Relaxed structures: Na2PtI6

Sheets with different numbers of (0001) layers were taken from layered Na2PtI6, stacked as in the bulk. Indices refer to the conventional cell of the ordered crystal (R-3). Each sheet stands free in vacuum, and its atoms and in-plane lattice relaxed.

Na2PtI6 (R-3), relaxed in rev-vdW-DF2 (Quantum ESPRESSO):
{"group": "R-3", "cell": {"a": 7.617, "c": 18.847}, "sites": [["I", "18f", 0.0263, 0.401, 0.7512], ["Na", "6c", 0, 0, 0.3107], ["Pt", "3a", 0, 0, 0]]}

A sheet of Na2PtI6 (R-3), 1 layer, relaxed in rev-vdW-DF2 (Quantum ESPRESSO):
9
Lattice="7.5734 0 0 -3.7867 6.5587 0 0 0 16.1866" pbc="T T F"
I -0.914 1.98 6.482
I 2.529 4.777 6.482
I -1.615 6.36 6.482
Na 3.787 2.186 7.804
Pt 0 0 8.093
Na 0 4.373 8.383
I 5.401 0.198 9.704
I 1.258 1.782 9.704
I 4.701 4.578 9.704

A sheet of Na2PtI6 (R-3), 1 layer, relaxed in r2SCAN+D3(BJ) (VASP):
9
Lattice="7.5224 0 0 -3.7612 6.5146 0 0 0 16.1866" pbc="T T F"
I -1.008 1.92 6.484
I 2.602 4.681 6.484
I -1.594 6.428 6.484
Na 3.761 2.172 7.966
Pt 0 0 8.093
Na 0 4.343 8.221
I 5.355 0.087 9.703
I 1.159 1.834 9.703
I 4.77 4.594 9.703

A sheet of Na2PtI6 (R-3), 2 layers, relaxed in rev-vdW-DF2 (Quantum ESPRESSO):
18
Lattice="7.5838 0 0 -3.7919 6.5678 0 0 0 22.437" pbc="T T F"
I -0.866 2.019 6.455
I 2.477 4.808 6.455
I -1.611 6.308 6.455
Na 3.792 2.189 7.677
Pt 0 0 8.047
Na 0 4.379 8.446
I 5.416 0.255 9.66
I 1.305 1.75 9.66
I 4.655 4.563 9.66
I -1.305 2.629 12.777
I 2.168 4.124 12.777
I -0.863 6.383 12.777
Na 0 0 13.991
Pt 0 4.379 14.39
Na 3.792 2.189 14.76
I 0.866 2.36 15.982
I -2.181 4.638 15.982
I 1.315 6.138 15.982

A sheet of Na2PtI6 (R-3), 2 layers, relaxed in r2SCAN+D3(BJ) (VASP):
18
Lattice="7.5235 0 0 -3.7618 6.5156 0 0 0 22.437" pbc="T T F"
I -0.898 1.99 6.415
I 2.487 4.743 6.415
I -1.589 6.298 6.415
Na 3.762 2.172 7.701
Pt 0 0 8.006
Na 0 4.344 8.334
I 5.364 0.219 9.612
I 1.27 1.761 9.612
I 4.652 4.536 9.612
I -1.27 2.583 12.825
I 2.16 4.125 12.825
I -0.89 6.324 12.825
Na 0 0 14.103
Pt 0 4.344 14.431
Na 3.762 2.172 14.736
I 0.898 2.354 16.022
I -2.172 4.561 16.022
I 1.274 6.116 16.022
